Relaxed structures: I-42d CuInTe2(001) on Fd-3m Si(100)

2 cells of CuInTe2(001) on 5 of Si(100), with [1-10] along [01-3]; the film is strained by −2.2% and −2.2% in the plane and +3.0% along its normal. The learned potential PET-MAD placed the film on the substrate, for up to three pairs of terminations. DFT then relaxed up to 6 Å on each side of the interface, with the rest of the substrate held and the rest of the film rigid, and the same atoms of each slab alone.

The interface (16 Cu, 10 H, 16 In, 85 Si and 32 Te atoms), relaxed in r2SCAN+rVV10:
159
Lattice="3.8403 7.6806 0 -7.6806 3.8403 0 0 0 64" pbc="T T F"
H -1.918 1.659 7.082
H -5.758 5.5 7.082
H -1.918 5.5 7.082
H 1.923 5.5 7.082
H -1.918 9.34 7.082
H -5.766 3.691 8.232
H -1.926 3.691 8.232
H -5.766 7.531 8.232
H -1.926 7.531 8.232
H 1.915 7.531 8.232
Si -1.92 2.223 8.456
Si -5.761 6.063 8.456
Si -1.92 6.063 8.456
Si 1.92 6.063 8.456
Si -1.92 9.904 8.456
Si -0.001 1.895 9.747
Si -3.842 5.736 9.747
Si -0.001 5.736 9.747
Si -3.842 9.576 9.747
Si -0.001 9.576 9.747
Si -3.84 3.818 11.103
Si 0 3.818 11.103
Si -3.84 7.658 11.103
Si 0 7.658 11.103
Si -3.84 11.498 11.103
Si -5.761 3.842 12.459
Si -1.921 3.842 12.459
Si 1.92 3.842 12.459
Si -1.921 7.683 12.459
Si 1.92 7.683 12.459
Si -1.92 1.92 13.814
Si -5.76 5.76 13.814
Si -1.92 5.76 13.814
Si 1.92 5.76 13.814
Si -1.92 9.601 13.814
Si -3.84 1.92 15.172
Si 0 1.92 15.172
Si -3.84 5.76 15.172
Si 0 5.76 15.172
Si -3.84 9.601 15.172
Si 0 0 16.529
Si -3.84 3.84 16.529
Si 0 3.84 16.529
Si -3.84 7.681 16.529
Si 0 7.681 16.529
Si -5.76 3.84 17.887
Si -1.92 3.84 17.887
Si 1.92 3.84 17.887
Si -1.92 7.681 17.887
Si 1.92 7.681 17.887
Si -1.92 1.92 19.245
Si -5.76 5.76 19.245
Si -1.92 5.76 19.245
Si 1.92 5.76 19.245
Si -1.92 9.601 19.245
Si -3.84 1.92 20.603
Si 0 1.92 20.603
Si -3.84 5.76 20.603
Si 0 5.76 20.603
Si -3.84 9.601 20.603
Si 0 0 21.96
Si -3.84 3.84 21.96
Si 0 3.84 21.96
Si -3.84 7.681 21.96
Si 0 7.681 21.96
Si -5.76 3.84 23.318
Si -1.92 3.84 23.318
Si 1.92 3.84 23.318
Si -1.92 7.681 23.318
Si 1.92 7.681 23.318
Si -1.92 1.92 24.676
Si -5.76 5.76 24.676
Si -1.92 5.76 24.676
Si 1.92 5.76 24.676
Si -1.92 9.601 24.676
Si 0.01 1.827 25.987
Si -3.86 2.024 26.036
Si -0.002 5.831 26.007
Si -3.843 5.744 26.09
Si -3.828 9.527 26.055
Si 0.01 3.811 27.171
Si -0.035 7.808 27.353
Si -3.787 11.436 27.395
Si -3.879 3.871 27.546
Si -3.841 7.634 27.5
Si -1.774 3.796 28.638
Si 1.918 7.736 28.631
Si 1.775 3.777 28.676
Si -1.874 7.717 28.856
Si -5.835 3.847 28.983
Si 1.309 5.793 29.774
Si -1.161 5.71 29.872
Si -1.306 1.902 29.967
Si -6.512 5.848 30.159
Si -2.062 9.561 30.369
Te -4.509 9.558 31.562
In -3.093 2.237 31.875
Te -2.468 5.167 31.956
In -4.999 6.558 32.353
Cu -1.813 9.698 32.71
Cu -0.741 4.549 33.799
Te 0.655 6.521 34.126
Te -5.465 4.185 34.154
Te -1.317 2.195 34.266
Te -3.075 7.977 34.323
In -3.357 3.294 35.833
In 2.453 5.219 35.785
Cu -1.237 6.972 35.806
Cu 0.562 1.284 35.852
Te 1.525 3.071 37.421
Te -2.444 5.397 37.42
Te 3.316 7.317 37.42
Te -0.395 8.832 37.421
In -0.461 4.232 39.019
Cu -4.3 6.154 39.017
Cu 1.46 8.074 39.017
In -2.381 9.993 39.019
Te -1.628 2.25 40.617
Te -5.064 4.301 40.615
Te 0.696 6.222 40.615
Te -3.548 8.01 40.617
In 0.494 1.357 42.214
Cu -3.346 3.278 42.212
Cu 2.414 5.198 42.212
In -1.426 7.117 42.214
Te 1.396 3.477 43.81
Te -2.316 4.992 43.811
Te 3.445 6.912 43.811
Te -0.524 9.237 43.81
Cu -0.46 4.233 45.407
In -4.301 6.153 45.408
In 1.459 8.073 45.408
Cu -2.38 9.994 45.407
Te -1.224 2.381 47.005
Te -5.468 4.17 47.006
Te 0.292 6.09 47.006
Te -3.144 8.142 47.005
Cu 0.494 1.357 48.602
In -3.346 3.277 48.604
In 2.414 5.197 48.604
Cu -1.426 7.118 48.602
Te 1.525 3.071 50.2
Te -2.444 5.397 50.2
Te 3.316 7.317 50.2
Te -0.395 8.832 50.2
In -0.5 4.219 51.781
Cu -4.28 6.143 51.813
Cu 1.48 8.063 51.813
In -2.42 9.979 51.781
Te -1.613 2.241 53.434
Te -5.036 4.24 53.392
Te 0.725 6.161 53.392
Te -3.533 8.001 53.434
In 0.8 1.963 54.818
In -1.12 7.724 54.818
Cu -3.712 2.675 54.91
Cu 2.048 4.595 54.91
Te -5.995 7.092 56.953
Te -0.235 9.012 56.953

The strained slab of I-42d CuInTe2(001) alone (16 Cu, 16 In and 32 Te atoms), relaxed in r2SCAN+rVV10:
64
Lattice="3.8403 7.6806 0 -7.6806 3.8403 0 0 0 40.32" pbc="T T F"
Te -2.228 5.286 7.031
Te 3.551 7.235 7.034
Cu -1.109 4.519 9.103
In -3.719 5.871 9.125
In 2.049 7.798 9.127
Cu -3.029 10.274 9.102
Te 0.296 6.119 10.549
Te -1.235 2.463 10.594
Te -5.466 4.194 10.554
Te -3.157 8.218 10.589
Cu 0.502 1.39 12.166
In -3.384 3.279 12.196
In 2.376 5.199 12.195
Cu -1.418 7.15 12.164
Te 1.531 3.078 13.775
Te -2.438 5.403 13.774
Te 3.322 7.323 13.774
Te -0.389 8.838 13.775
In -0.455 4.239 15.372
Cu -4.294 6.16 15.371
Cu 1.466 8.08 15.371
In -2.375 9.999 15.372
Te -1.622 2.256 16.97
Te -5.058 4.308 16.969
Te 0.702 6.228 16.969
Te -3.542 8.016 16.97
In 0.5 1.363 18.568
Cu -3.34 3.284 18.566
Cu 2.421 5.204 18.566
In -1.42 7.123 18.568
Te 1.402 3.483 20.164
Te -2.31 4.998 20.164
Te 3.451 6.918 20.164
Te -0.518 9.243 20.164
Cu -0.454 4.239 21.761
In -4.295 6.159 21.762
In 1.465 8.079 21.762
Cu -2.374 10 21.761
Te -1.218 2.387 23.359
Te -5.462 4.176 23.36
Te 0.298 6.096 23.36
Te -3.138 8.148 23.359
Cu 0.5 1.364 24.956
In -3.34 3.283 24.958
In 2.421 5.203 24.958
Cu -1.42 7.124 24.956
Te 1.531 3.078 26.554
Te -2.438 5.403 26.553
Te 3.322 7.323 26.553
Te -0.389 8.838 26.554
In -0.494 4.225 28.135
In -2.414 9.985 28.135
Cu -4.274 6.149 28.167
Cu 1.486 8.069 28.167
Te -5.03 4.247 29.746
Te 0.731 6.167 29.746
Te -1.607 2.247 29.788
Te -3.527 8.007 29.788
In 0.806 1.97 31.172
In -1.114 7.73 31.172
Cu -3.706 2.681 31.264
Cu 2.054 4.601 31.264
Te -5.989 7.098 33.306
Te -0.229 9.018 33.306
